Relaxed structures from a DFT study of the reaction N-AlMe2* + N2H4 → N-AlMe(NHNH2)* + CH4 (co-reactant's ligand exchange; following N-H* + AlMe3 → N-AlMe2* + CH4; the grafted Al is bonded to one N and one NH2 of the surface) on AlN(10-10), with one NH2 on each top Al and one H on each top N

They can include metastable forms and reference structures, such as a clean host or a free molecule. Learned potentials proposed many of the starting structures, and made any amorphous part.

A slab (Al49C2H45N62), relaxed in r2SCAN+rVV10 with the first 72 atoms held:
158
Lattice="10.556 0 0 -4.6852 8.7729 0 0 0 30" pbc="T T F"
H 1.182 0.505 6
H 3.919 1.971 6
H 6.657 3.428 6
H -1.161 4.895 6
H 1.577 6.352 6
H 4.315 7.818 6
H 2.739 0.37 6.476
H 5.476 1.83 6.475
H 8.215 3.294 6.476
H 0.396 4.754 6.475
H 3.135 6.218 6.476
H 5.872 7.679 6.476
N 1.778 0.233 6.77
N 4.515 1.695 6.77
N 7.253 3.156 6.771
N -0.566 4.62 6.77
N 2.173 6.081 6.771
N 4.91 7.544 6.77
H 8.093 1.277 7.665
H 0.274 2.738 7.665
H 3.012 4.201 7.665
H 5.75 5.662 7.665
H -2.068 7.125 7.665
H 0.67 8.586 7.665
Al 1.391 0.721 8.49
Al 4.128 2.183 8.49
Al 6.866 3.645 8.49
Al -0.952 5.107 8.49
Al 1.786 6.569 8.49
Al 4.524 8.031 8.49
N 8.298 0.921 8.607
N 0.48 2.384 8.607
N 3.218 3.846 8.607
N 5.956 5.308 8.607
N -1.863 6.77 8.607
N 0.875 8.232 8.607
N 3.023 0.95 9.423
N 5.761 2.412 9.423
N -2.057 3.875 9.423
N 0.681 5.337 9.423
N 3.418 6.799 9.423
N -4.4 8.261 9.423
Al 6.633 0.752 9.457
Al 9.371 2.214 9.457
Al 1.553 3.676 9.457
Al 4.29 5.138 9.457
Al 7.028 6.6 9.457
Al -0.79 8.062 9.457
Al 0.003 0.001 11.213
N 6.924 0.212 11.232
Al 2.741 1.463 11.213
N -0.894 1.674 11.232
Al 5.479 2.925 11.213
N 1.843 3.136 11.232
Al -2.339 4.387 11.213
N 4.581 4.598 11.232
Al 0.398 5.849 11.213
N -3.237 6.06 11.232
Al 3.136 7.311 11.213
N -0.499 7.522 11.232
Al 5.278 0.001 12.131
N 1.648 0.213 12.116
Al 8.016 1.463 12.131
N 4.386 1.676 12.116
Al 0.198 2.925 12.131
N 7.124 3.138 12.116
Al 2.936 4.387 12.131
N -0.694 4.6 12.116
Al 5.673 5.849 12.131
N 2.043 6.062 12.116
Al -2.145 7.311 12.131
N 4.781 7.524 12.116
Al 1.369 0.732 13.904
N 8.294 0.943 13.918
Al 4.107 2.193 13.902
N 0.477 2.408 13.921
Al 6.846 3.658 13.903
N 3.213 3.869 13.92
Al -0.965 5.122 13.91
N 5.948 5.33 13.92
Al 1.765 6.579 13.913
N -1.866 6.792 13.916
Al 4.496 8.04 13.909
N 0.873 8.254 13.92
Al 6.655 0.727 14.82
N 3.018 0.941 14.799
Al -1.171 2.194 14.815
N 5.754 2.401 14.797
Al 1.567 3.661 14.823
N -2.06 3.87 14.797
Al 4.3 5.123 14.821
N 0.677 5.334 14.827
Al -3.513 6.584 14.814
N 3.404 6.794 14.825
Al -0.773 8.035 14.815
N 6.143 8.253 14.798
Al 10.54 0.022 16.571
N 6.935 0.21 16.617
Al 2.72 1.491 16.57
N 9.65 1.674 16.607
Al 5.455 2.954 16.563
N 1.841 3.151 16.614
Al -2.35 4.422 16.564
N 4.574 4.609 16.609
Al 0.431 5.864 16.631
N -3.225 6.074 16.599
Al 3.098 7.296 16.624
N -0.486 7.511 16.602
N 1.653 0.194 17.398
N 4.396 1.649 17.41
N 7.12 3.143 17.393
N -0.689 4.57 17.437
N 4.791 7.503 17.43
Al 8.008 1.482 17.528
Al 0.21 2.886 17.537
Al 2.937 4.394 17.545
Al 5.702 5.822 17.532
Al -2.128 7.315 17.53
Al 0.595 8.758 17.487
N 2.041 6.065 17.584
H 1.436 0.602 18.324
H 4.173 2.003 18.349
H 6.893 3.516 18.328
H -0.87 4.854 18.402
H 4.652 7.769 18.406
N 0.559 2.254 19.214
N 3.347 3.778 19.238
N 6.091 5.279 19.238
N 8.049 1.272 19.349
N -1.906 6.948 19.295
N 0.979 8.296 19.259
H 6.399 0.198 19.532
H 4.31 3.975 19.501
H 7.008 5.631 19.524
Al 1.831 6.567 19.458
H 1.31 2.674 19.744
H -1.069 6.575 19.717
H -0.21 2.062 19.84
H 8.529 0.566 19.889
H 8.052 2.124 19.898
H 0.183 8.484 19.882
H 2.775 4.078 20.018
H 5.456 5.517 19.989
H -2.315 7.579 19.973
H 4.351 7.394 20.248
H -0.102 4.785 20.275
H 3.309 1.812 20.417
C 0.693 5.435 20.647
C 3.421 6.945 20.607
H 5.751 1.734 20.782
N 3.852 1.174 21.001
H 3.723 6.034 21.136
H 1.331 4.784 21.257
H 0.231 6.117 21.374
H 3.042 7.619 21.388
N 5.033 1.828 21.494
H 4.871 2.825 21.608
H 3.294 0.923 21.808

A slab (Al49C2H45N62), relaxed in r2SCAN+rVV10 with the first 72 atoms held:
158
Lattice="10.556 0 0 -4.6852 8.7729 0 0 0 30" pbc="T T F"
H 1.182 0.505 6
H 3.919 1.971 6
H 6.657 3.428 6
H -1.161 4.895 6
H 1.577 6.352 6
H 4.315 7.818 6
H 2.739 0.37 6.476
H 5.476 1.83 6.475
H 8.215 3.294 6.476
H 0.396 4.754 6.476
H 3.135 6.218 6.476
H 5.872 7.679 6.476
N 1.778 0.233 6.77
N 4.515 1.695 6.77
N 7.253 3.156 6.771
N -0.566 4.62 6.77
N 2.173 6.081 6.771
N 4.91 7.544 6.77
H 8.093 1.277 7.665
H 0.274 2.738 7.665
H 3.012 4.201 7.665
H 5.75 5.662 7.665
H -2.068 7.125 7.665
H 0.67 8.586 7.665
Al 1.391 0.721 8.49
Al 4.128 2.183 8.49
Al 6.866 3.645 8.49
Al -0.952 5.107 8.49
Al 1.786 6.569 8.49
Al 4.524 8.031 8.49
N 8.298 0.921 8.607
N 0.48 2.384 8.607
N 3.218 3.846 8.607
N 5.956 5.308 8.607
N -1.863 6.77 8.607
N 0.875 8.232 8.607
N 3.023 0.95 9.423
N 5.761 2.412 9.423
N -2.057 3.875 9.423
N 0.681 5.337 9.423
N 3.418 6.799 9.423
N -4.4 8.261 9.423
Al 6.633 0.752 9.457
Al 9.371 2.214 9.457
Al 1.553 3.676 9.457
Al 4.29 5.138 9.457
Al 7.028 6.6 9.457
Al -0.79 8.062 9.457
Al 0.003 0.001 11.213
N 6.924 0.212 11.232
Al 2.741 1.463 11.213
N -0.894 1.674 11.232
Al 5.479 2.925 11.213
N 1.843 3.136 11.232
Al -2.339 4.387 11.213
N 4.581 4.598 11.232
Al 0.398 5.849 11.213
N -3.237 6.06 11.232
Al 3.136 7.311 11.213
N -0.499 7.522 11.232
Al 5.278 0.001 12.131
N 1.648 0.213 12.116
Al 8.016 1.463 12.131
N 4.386 1.676 12.116
Al 0.198 2.925 12.131
N 7.124 3.138 12.116
Al 2.936 4.387 12.131
N -0.694 4.6 12.116
Al 5.673 5.849 12.131
N 2.043 6.062 12.116
Al -2.145 7.311 12.131
N 4.781 7.524 12.116
Al 1.37 0.732 13.905
N 8.293 0.943 13.917
Al 4.108 2.192 13.902
N 0.477 2.408 13.921
Al 6.846 3.658 13.903
N 3.213 3.868 13.92
Al -0.965 5.122 13.91
N 5.95 5.331 13.92
Al 1.765 6.579 13.912
N -1.866 6.792 13.918
Al 4.496 8.04 13.908
N 0.872 8.253 13.922
Al 6.653 0.726 14.82
N 3.019 0.94 14.8
Al -1.172 2.194 14.815
N 5.755 2.401 14.797
Al 1.567 3.662 14.823
N -2.061 3.87 14.796
Al 4.301 5.122 14.818
N 0.677 5.336 14.825
Al -3.512 6.584 14.815
N 3.405 6.794 14.821
Al -0.773 8.034 14.822
N 6.143 8.252 14.796
Al 10.538 0.024 16.568
N 6.931 0.208 16.617
Al 2.72 1.49 16.57
N 9.648 1.674 16.604
Al 5.456 2.952 16.562
N 1.843 3.15 16.612
Al -2.345 4.421 16.565
N 4.579 4.608 16.605
Al 0.433 5.865 16.63
N -3.223 6.074 16.603
Al 3.098 7.297 16.619
N -0.489 7.511 16.615
N 1.649 0.194 17.392
N 4.396 1.649 17.414
N 7.123 3.14 17.394
N -0.684 4.57 17.431
N 4.792 7.501 17.429
Al 8.01 1.477 17.527
Al 0.212 2.886 17.537
Al 2.941 4.392 17.537
Al 5.702 5.823 17.526
Al -2.132 7.32 17.538
Al 0.595 8.759 17.498
N 2.048 6.062 17.572
H 1.426 0.609 18.316
H 4.171 2.018 18.348
H 6.89 3.496 18.331
H -0.86 4.861 18.395
H 4.65 7.772 18.403
N 0.508 2.232 19.204
N 3.348 3.802 19.234
N 6.084 5.274 19.235
N 8.051 1.245 19.342
N -1.87 7.044 19.314
N 1.003 8.279 19.259
Al 1.868 6.548 19.449
H 6.403 0.196 19.548
H 4.291 4.04 19.533
H 7.036 5.492 19.515
H -0.29 1.911 19.734
H -1.101 6.594 19.785
H 8.499 0.519 19.882
H 8.01 2.074 19.921
H 1.188 2.595 19.854
H 0.25 8.364 19.939
H 2.732 4.032 20.003
H 5.493 5.555 20.006
H -2.59 7.231 19.998
H 2.964 0.365 20.307
H 3.111 1.993 20.34
H -0.066 4.768 20.25
H 4.386 7.383 20.26
C 0.704 5.44 20.634
C 3.451 6.93 20.605
N 3.083 1.162 20.929
H 3.745 6.017 21.135
H 5.048 1.622 21.18
H 1.332 4.81 21.277
H 0.213 6.129 21.336
H 3.063 7.6 21.385
N 4.359 0.991 21.585
H 4.237 1.281 22.547

A slab (Al49C2H45N62), relaxed in r2SCAN+rVV10 with the first 72 atoms held:
158
Lattice="10.556 0 0 -4.6852 8.7729 0 0 0 30" pbc="T T F"
H 1.182 0.505 6
H 3.919 1.971 6
H 6.657 3.428 6
H -1.161 4.895 6
H 1.577 6.352 6
H 4.315 7.818 6
H 2.739 0.37 6.476
H 5.476 1.83 6.475
H 8.215 3.294 6.476
H 0.396 4.754 6.476
H 3.135 6.218 6.476
H 5.872 7.679 6.476
N 1.778 0.233 6.77
N 4.515 1.695 6.77
N 7.253 3.156 6.771
N -0.566 4.62 6.77
N 2.173 6.081 6.771
N 4.91 7.544 6.77
H 8.093 1.277 7.665
H 0.274 2.738 7.665
H 3.012 4.201 7.665
H 5.75 5.662 7.665
H -2.068 7.125 7.665
H 0.67 8.586 7.665
Al 1.391 0.721 8.49
Al 4.128 2.183 8.49
Al 6.866 3.645 8.49
Al -0.952 5.107 8.49
Al 1.786 6.569 8.49
Al 4.524 8.031 8.49
N 8.298 0.921 8.607
N 0.48 2.384 8.607
N 3.218 3.846 8.607
N 5.956 5.308 8.607
N -1.863 6.77 8.607
N 0.875 8.232 8.607
N 3.023 0.95 9.423
N 5.761 2.412 9.423
N -2.057 3.875 9.423
N 0.681 5.337 9.423
N 3.418 6.799 9.423
N -4.4 8.261 9.423
Al 6.633 0.752 9.457
Al 9.371 2.214 9.457
Al 1.553 3.676 9.457
Al 4.29 5.138 9.457
Al 7.028 6.6 9.457
Al -0.79 8.062 9.457
Al 0.003 0.001 11.213
N 6.924 0.212 11.232
Al 2.741 1.463 11.213
N -0.894 1.674 11.232
Al 5.479 2.925 11.213
N 1.843 3.136 11.232
Al -2.339 4.387 11.213
N 4.581 4.598 11.232
Al 0.398 5.849 11.213
N -3.237 6.06 11.232
Al 3.136 7.311 11.213
N -0.499 7.522 11.232
Al 5.278 0.001 12.131
N 1.648 0.213 12.116
Al 8.016 1.463 12.131
N 4.386 1.676 12.116
Al 0.198 2.925 12.131
N 7.124 3.138 12.116
Al 2.936 4.387 12.131
N -0.694 4.6 12.116
Al 5.673 5.849 12.131
N 2.043 6.062 12.116
Al -2.145 7.311 12.131
N 4.781 7.524 12.116
Al 1.369 0.731 13.904
N 8.294 0.943 13.916
Al 4.109 2.193 13.901
N 0.475 2.407 13.923
Al 6.846 3.659 13.903
N 3.213 3.868 13.921
Al -0.965 5.122 13.91
N 5.951 5.332 13.921
Al 1.765 6.579 13.912
N -1.866 6.791 13.918
Al 4.496 8.04 13.908
N 0.872 8.252 13.921
Al 6.654 0.727 14.818
N 3.019 0.939 14.794
Al 9.381 2.195 14.817
N 5.757 2.403 14.795
Al 1.567 3.66 14.825
N -2.061 3.872 14.8
Al 4.302 5.125 14.818
N 0.676 5.334 14.824
Al -3.51 6.584 14.819
N 3.405 6.795 14.82
Al -0.773 8.034 14.82
N 6.142 8.252 14.797
Al 10.533 0.027 16.567
N 6.934 0.203 16.611
Al 2.726 1.489 16.565
N 9.637 1.674 16.608
Al 5.453 2.956 16.562
N 1.841 3.145 16.615
Al -2.345 4.42 16.569
N 4.581 4.617 16.604
Al 0.433 5.863 16.625
N -3.217 6.076 16.612
Al 3.099 7.292 16.62
N -0.49 7.508 16.613
N 1.646 0.201 17.384
N 4.403 1.64 17.402
N 7.12 3.144 17.396
N -0.682 4.568 17.434
N 4.791 7.504 17.43
Al 7.995 1.473 17.533
Al 0.211 2.878 17.539
Al 2.942 4.386 17.54
Al 5.704 5.829 17.528
Al -2.132 7.334 17.536
Al 0.604 8.758 17.486
N 2.046 6.057 17.566
H 1.423 0.615 18.307
H 4.177 2.066 18.317
H 6.883 3.491 18.336
H -0.825 4.846 18.406
H 4.65 7.783 18.402
N 0.466 2.197 19.204
N 3.394 3.795 19.195
N 6.081 5.304 19.246
N 7.987 1.223 19.343
N -1.883 7.183 19.35
N 0.908 8.22 19.259
Al 1.834 6.493 19.449
H 7.027 5.513 19.543
H 4.278 4.101 19.581
H 6.177 0.175 19.683
H -0.361 1.864 19.684
H 0.001 8.175 19.728
H -1.32 6.497 19.836
H 8.35 0.447 19.878
H 7.997 2.04 19.941
H 1.133 2.504 19.897
H 2.839 3.387 19.934
H -2.696 7.363 19.926
H 5.48 5.569 20.016
H -0.148 4.751 20.23
H 4.333 7.353 20.261
C 0.65 5.392 20.613
C 3.394 6.921 20.619
H 2.824 0.681 20.697
H 4.684 2.293 20.812
H 1.294 4.716 21.186
H 3.671 6.005 21.153
N 2.924 1.51 21.283
H 0.195 6.06 21.358
H 3.023 7.607 21.393
N 4.298 1.779 21.597
H 4.833 0.92 21.688
H 2.447 1.331 22.158

A slab (Al49C2H45N62), relaxed in r2SCAN+rVV10 with the first 72 atoms held:
158
Lattice="10.556 0 0 -4.6852 8.7729 0 0 0 30" pbc="T T F"
H 1.182 0.505 6
H 3.92 1.971 6
H 6.657 3.428 6
H -1.161 4.895 6
H 1.577 6.352 6
H 4.315 7.818 6
H 2.739 0.37 6.476
H 5.476 1.83 6.475
H 8.215 3.294 6.476
H 0.396 4.754 6.476
H 3.135 6.218 6.476
H 5.872 7.679 6.476
N 1.778 0.233 6.77
N 4.515 1.695 6.77
N 7.253 3.156 6.77
N -0.566 4.62 6.77
N 2.173 6.081 6.771
N 4.91 7.544 6.77
H 8.093 1.277 7.665
H 0.274 2.738 7.665
H 3.012 4.201 7.665
H 5.75 5.662 7.665
H -2.068 7.125 7.665
H 0.67 8.586 7.665
Al 1.391 0.721 8.49
Al 4.128 2.183 8.49
Al 6.866 3.645 8.49
Al -0.952 5.107 8.49
Al 1.786 6.569 8.49
Al 4.524 8.031 8.49
N 8.298 0.921 8.608
N 0.48 2.384 8.607
N 3.218 3.846 8.607
N 5.956 5.308 8.607
N -1.863 6.77 8.607
N 0.875 8.232 8.607
N 3.023 0.95 9.423
N 5.761 2.412 9.423
N -2.057 3.875 9.423
N 0.681 5.337 9.423
N 3.418 6.799 9.423
N -4.4 8.261 9.423
Al 6.633 0.752 9.457
Al 9.371 2.214 9.457
Al 1.553 3.676 9.457
Al 4.29 5.138 9.457
Al 7.028 6.6 9.457
Al -0.79 8.062 9.457
Al 0.003 0.001 11.213
N 6.924 0.212 11.232
Al 2.741 1.463 11.213
N -0.894 1.674 11.232
Al 5.479 2.925 11.213
N 1.844 3.136 11.232
Al -2.339 4.387 11.213
N 4.581 4.598 11.232
Al 0.398 5.849 11.213
N -3.237 6.06 11.232
Al 3.136 7.311 11.213
N -0.499 7.522 11.232
Al 5.278 0.001 12.131
N 1.648 0.214 12.116
Al 8.016 1.463 12.131
N 4.386 1.676 12.116
Al 0.198 2.925 12.131
N 7.124 3.138 12.116
Al 2.936 4.387 12.131
N -0.694 4.6 12.116
Al 5.673 5.849 12.131
N 2.043 6.062 12.116
Al -2.145 7.311 12.131
N 4.781 7.524 12.116
Al 1.371 0.732 13.904
N 8.294 0.943 13.915
Al 4.109 2.194 13.903
N 0.477 2.408 13.921
Al 6.847 3.658 13.905
N 3.212 3.868 13.92
Al -0.965 5.121 13.913
N 5.95 5.33 13.92
Al 1.764 6.578 13.913
N -1.865 6.791 13.918
Al 4.497 8.039 13.908
N 0.87 8.252 13.918
Al 6.651 0.728 14.812
N 3.02 0.941 14.798
Al -1.173 2.194 14.814
N 5.757 2.406 14.802
Al 1.566 3.662 14.825
N -2.061 3.87 14.803
Al 4.301 5.121 14.819
N 0.676 5.336 14.831
Al -3.51 6.58 14.816
N 3.405 6.792 14.82
Al -0.773 8.034 14.821
N 6.146 8.25 14.794
Al -0.015 0.027 16.561
N 6.926 0.204 16.597
Al 2.729 1.493 16.57
N 9.647 1.673 16.599
Al 5.458 2.954 16.575
N 1.842 3.15 16.614
Al -2.343 4.411 16.577
N 4.577 4.611 16.607
Al 0.431 5.867 16.636
N -3.222 6.065 16.607
Al 3.096 7.298 16.615
N -0.49 7.512 16.614
N 1.654 0.198 17.385
N 4.402 1.648 17.416
N 7.126 3.134 17.416
N -0.682 4.568 17.445
N 4.79 7.51 17.418
Al 8.008 1.454 17.526
Al 0.212 2.877 17.537
Al 2.939 4.391 17.545
Al 5.695 5.833 17.519
Al -2.138 7.321 17.531
Al 0.606 8.765 17.489
N 2.049 6.068 17.578
H 1.429 0.614 18.307
H 4.164 2.042 18.342
H 6.937 3.449 18.374
H -0.858 4.816 18.42
H 4.659 7.793 18.39
N 0.473 2.192 19.202
N 3.357 3.772 19.216
N 8.147 1.151 19.306
N 5.978 5.359 19.267
N -1.882 7.128 19.337
N 0.842 8.205 19.271
Al 1.854 6.541 19.451
H -0.344 1.769 19.635
H 4.262 4.074 19.565
H 6.939 5.487 19.57
H -0.112 8.014 19.622
H 8.255 0.253 19.75
H 5.955 0.166 19.829
H -1.63 6.262 19.797
H 1.126 2.513 19.898
H -2.601 7.555 19.91
H 7.635 1.752 19.953
H 2.709 3.77 19.989
H 5.399 5.825 19.954
H 0.076 4.645 20.174
H 4.341 7.433 20.361
H -1.531 3.235 20.597
C 0.732 5.388 20.625
C 3.402 6.953 20.652
H 6.358 3.885 20.815
N 8.341 3.952 20.822
H 3.679 6.015 21.146
N 7.111 3.297 21.165
H 0.111 6.045 21.247
H 1.373 4.837 21.324
H 2.985 7.586 21.449
H -1.843 4.493 21.596
H 7.016 3.173 22.167

A slab (Al49CH41N62), relaxed in r2SCAN+rVV10 with the first 72 atoms held:
153
Lattice="10.556 0 0 -4.6852 8.7729 0 0 0 30" pbc="T T F"
H 1.182 0.505 6
H 3.919 1.971 6
H 6.657 3.428 6
H -1.161 4.895 6
H 1.577 6.352 6
H 4.315 7.818 6
H 2.739 0.37 6.476
H 5.476 1.83 6.475
H 8.215 3.294 6.476
H 0.396 4.754 6.476
H 3.135 6.218 6.476
H 5.872 7.679 6.476
N 1.778 0.233 6.77
N 4.515 1.695 6.77
N 7.253 3.156 6.771
N -0.566 4.62 6.77
N 2.173 6.081 6.771
N 4.91 7.544 6.77
H 8.093 1.277 7.665
H 0.274 2.738 7.665
H 3.012 4.201 7.665
H 5.75 5.662 7.665
H -2.068 7.125 7.665
H 0.67 8.586 7.665
Al 1.391 0.721 8.49
Al 4.128 2.183 8.49
Al 6.866 3.645 8.49
Al -0.952 5.107 8.49
Al 1.786 6.569 8.49
Al 4.524 8.031 8.49
N 8.298 0.921 8.607
N 0.48 2.384 8.607
N 3.218 3.846 8.607
N 5.956 5.308 8.607
N -1.863 6.77 8.607
N 0.875 8.232 8.607
N 3.023 0.95 9.423
N 5.761 2.412 9.423
N -2.057 3.875 9.423
N 0.681 5.337 9.423
N 3.418 6.799 9.423
N -4.4 8.261 9.423
Al 6.633 0.752 9.457
Al 9.371 2.214 9.457
Al 1.553 3.676 9.457
Al 4.29 5.138 9.457
Al 7.028 6.6 9.457
Al -0.79 8.062 9.457
Al 0.003 0.001 11.213
N 6.924 0.212 11.232
Al 2.741 1.463 11.213
N -0.894 1.674 11.232
Al 5.479 2.925 11.213
N 1.843 3.136 11.232
Al -2.339 4.387 11.213
N 4.581 4.598 11.232
Al 0.398 5.849 11.213
N -3.237 6.06 11.232
Al 3.136 7.311 11.213
N -0.499 7.522 11.232
Al 5.278 0.001 12.131
N 1.648 0.213 12.116
Al 8.016 1.463 12.131
N 4.386 1.676 12.116
Al 0.198 2.925 12.131
N 7.124 3.138 12.116
Al 2.936 4.387 12.131
N -0.694 4.6 12.116
Al 5.673 5.849 12.131
N 2.043 6.062 12.116
Al -2.145 7.311 12.131
N 4.781 7.524 12.116
Al 1.369 0.731 13.906
N 8.294 0.942 13.916
Al 4.109 2.193 13.902
N 0.477 2.407 13.92
Al 6.847 3.657 13.903
N 3.213 3.867 13.919
Al -0.966 5.122 13.908
N 5.95 5.33 13.921
Al 1.767 6.579 13.912
N -1.867 6.792 13.917
Al 4.498 8.039 13.911
N 0.871 8.252 13.92
Al 6.655 0.724 14.818
N 3.02 0.94 14.799
Al -1.172 2.192 14.817
N 5.757 2.401 14.795
Al 1.567 3.66 14.821
N -2.058 3.871 14.796
Al 4.301 5.122 14.821
N 0.676 5.335 14.821
Al -3.514 6.584 14.817
N 3.406 6.792 14.822
Al -0.774 8.034 14.82
N 6.145 8.254 14.802
Al 10.532 0.02 16.579
N 6.933 0.197 16.608
Al 2.726 1.491 16.567
N 9.647 1.671 16.604
Al 5.46 2.954 16.562
N 1.839 3.144 16.609
Al -2.348 4.42 16.564
N 4.572 4.606 16.608
Al 0.429 5.869 16.617
N -3.225 6.075 16.606
Al 3.109 7.291 16.625
N -0.495 7.514 16.617
N 1.648 0.211 17.402
N 4.402 1.651 17.41
N 7.133 3.13 17.383
N -0.685 4.579 17.43
N 4.801 7.494 17.438
Al 8.003 1.462 17.535
Al 0.205 2.887 17.532
Al 2.933 4.38 17.543
Al 5.7 5.814 17.533
Al -2.146 7.324 17.536
Al 0.604 8.767 17.488
N 2.04 6.056 17.565
H 1.464 0.607 18.336
H 4.228 2.052 18.343
H 6.928 3.512 18.317
H -0.84 4.846 18.403
H 4.611 7.745 18.416
N 0.434 2.263 19.238
N 3.238 3.698 19.225
N 5.956 5.23 19.236
N 8.074 1.116 19.309
N -1.973 7.127 19.341
N 0.838 8.22 19.271
Al 1.772 6.529 19.411
H -0.37 1.715 19.541
H 2.568 3.006 19.545
H 8.171 0.191 19.72
H 5.424 4.495 19.679
H -0.091 8.111 19.688
H 6.058 0.143 19.792
H 6.679 5.585 19.843
H -1.561 6.38 19.878
H -2.614 7.628 19.943
H 8.034 1.823 20.028
H 0.654 2.898 19.993
H 3.422 4.312 20.008
H 4.258 6.434 20.096
N 3.394 6.969 20.173
H -0.185 4.851 20.293
C 0.662 5.441 20.655
H 1.295 4.732 21.202
H 0.262 6.129 21.41
N 3.166 7.446 21.523
H 3.916 8.08 21.786
H 3.194 6.673 22.184

A slab (Al49CH41N62), relaxed in r2SCAN+rVV10 with the first 72 atoms held:
153
Lattice="10.556 0 0 -4.6852 8.7729 0 0 0 30" pbc="T T F"
H 1.182 0.505 6
H 3.919 1.971 6
H 6.657 3.428 6
H -1.161 4.895 6
H 1.577 6.352 6
H 4.315 7.818 6
H 2.739 0.37 6.476
H 5.476 1.83 6.475
H 8.215 3.294 6.476
H 0.396 4.754 6.476
H 3.135 6.218 6.476
H 5.872 7.679 6.476
N 1.778 0.233 6.77
N 4.515 1.695 6.77
N 7.253 3.156 6.771
N -0.566 4.62 6.77
N 2.173 6.081 6.771
N 4.91 7.544 6.77
H 8.093 1.277 7.665
H 0.274 2.738 7.665
H 3.012 4.201 7.665
H 5.75 5.662 7.665
H -2.068 7.125 7.665
H 0.67 8.586 7.665
Al 1.391 0.721 8.49
Al 4.128 2.183 8.49
Al 6.866 3.645 8.49
Al -0.952 5.107 8.49
Al 1.786 6.569 8.49
Al 4.524 8.031 8.49
N 8.298 0.921 8.607
N 0.48 2.384 8.607
N 3.218 3.846 8.607
N 5.956 5.308 8.607
N -1.863 6.77 8.607
N 0.875 8.232 8.607
N 3.023 0.95 9.423
N 5.761 2.412 9.423
N -2.057 3.875 9.423
N 0.681 5.337 9.423
N 3.418 6.799 9.423
N -4.4 8.261 9.423
Al 6.633 0.752 9.457
Al 9.371 2.214 9.457
Al 1.553 3.676 9.457
Al 4.29 5.138 9.457
Al 7.028 6.6 9.457
Al -0.79 8.062 9.457
Al 0.003 0.001 11.213
N 6.924 0.212 11.232
Al 2.741 1.463 11.213
N -0.894 1.674 11.232
Al 5.479 2.925 11.213
N 1.843 3.136 11.232
Al -2.339 4.387 11.213
N 4.581 4.598 11.232
Al 0.398 5.849 11.213
N -3.237 6.06 11.232
Al 3.136 7.311 11.213
N -0.499 7.522 11.232
Al 5.278 0.001 12.131
N 1.648 0.213 12.116
Al 8.016 1.463 12.131
N 4.386 1.676 12.116
Al 0.198 2.925 12.131
N 7.124 3.138 12.116
Al 2.936 4.387 12.131
N -0.694 4.6 12.116
Al 5.673 5.849 12.131
N 2.043 6.062 12.116
Al -2.145 7.311 12.131
N 4.781 7.524 12.116
Al 1.369 0.732 13.904
N 8.294 0.943 13.918
Al 4.109 2.193 13.902
N 0.476 2.407 13.921
Al 6.847 3.658 13.905
N 3.214 3.868 13.92
Al -0.967 5.121 13.911
N 5.949 5.33 13.92
Al 1.765 6.579 13.912
N -1.867 6.791 13.917
Al 4.497 8.04 13.907
N 0.873 8.254 13.921
Al 6.653 0.727 14.82
N 3.019 0.94 14.796
Al -1.174 2.197 14.816
N 5.755 2.402 14.799
Al 1.566 3.663 14.821
N -2.061 3.873 14.803
Al 4.301 5.121 14.821
N 0.677 5.336 14.822
Al -3.512 6.582 14.817
N 3.406 6.794 14.822
Al -0.773 8.033 14.818
N 6.143 8.252 14.797
Al 10.531 0.026 16.564
N 6.931 0.206 16.617
Al 2.724 1.495 16.562
N 9.645 1.675 16.607
Al 5.46 2.952 16.567
N 1.843 3.151 16.608
Al -2.344 4.42 16.579
N 4.579 4.609 16.61
Al 0.427 5.86 16.625
N -3.225 6.073 16.605
Al 3.098 7.296 16.617
N -0.49 7.51 16.608
N 1.646 0.202 17.384
N 4.395 1.649 17.41
N 7.124 3.136 17.404
N -0.683 4.567 17.437
N 4.79 7.505 17.431
Al 8.006 1.472 17.537
Al 0.213 2.886 17.532
Al 2.943 4.388 17.543
Al 5.701 5.824 17.532
Al -2.137 7.323 17.535
Al 0.592 8.763 17.489
N 2.047 6.061 17.566
H 1.448 0.58 18.319
H 4.157 2.019 18.343
H 6.895 3.509 18.337
H -0.783 4.864 18.416
H 4.654 7.784 18.403
N 0.542 2.366 19.245
N 3.337 3.753 19.224
N 6.091 5.288 19.239
N 8.074 1.215 19.341
N -1.886 7.081 19.31
N 0.912 8.262 19.27
Al 1.799 6.545 19.413
H 6.996 5.644 19.542
H 4.28 3.929 19.553
H 6.198 0.203 19.693
H 1.452 2.358 19.682
H -1.178 6.476 19.72
H -0.152 1.916 19.822
H 0.032 8.2 19.785
H 8.438 0.443 19.877
H 8.029 2.024 19.947
H 2.716 3.927 20.004
H 5.443 5.461 19.995
H -2.469 7.484 20.027
H 0.491 4.43 20.106
N 0.529 5.446 20.176
H 4.282 7.239 20.29
C 3.322 6.861 20.654
H 3.561 5.937 21.193
H 2.976 7.571 21.416
N 0.263 5.913 21.522
H -0.682 5.652 21.788
H 0.888 5.463 22.187
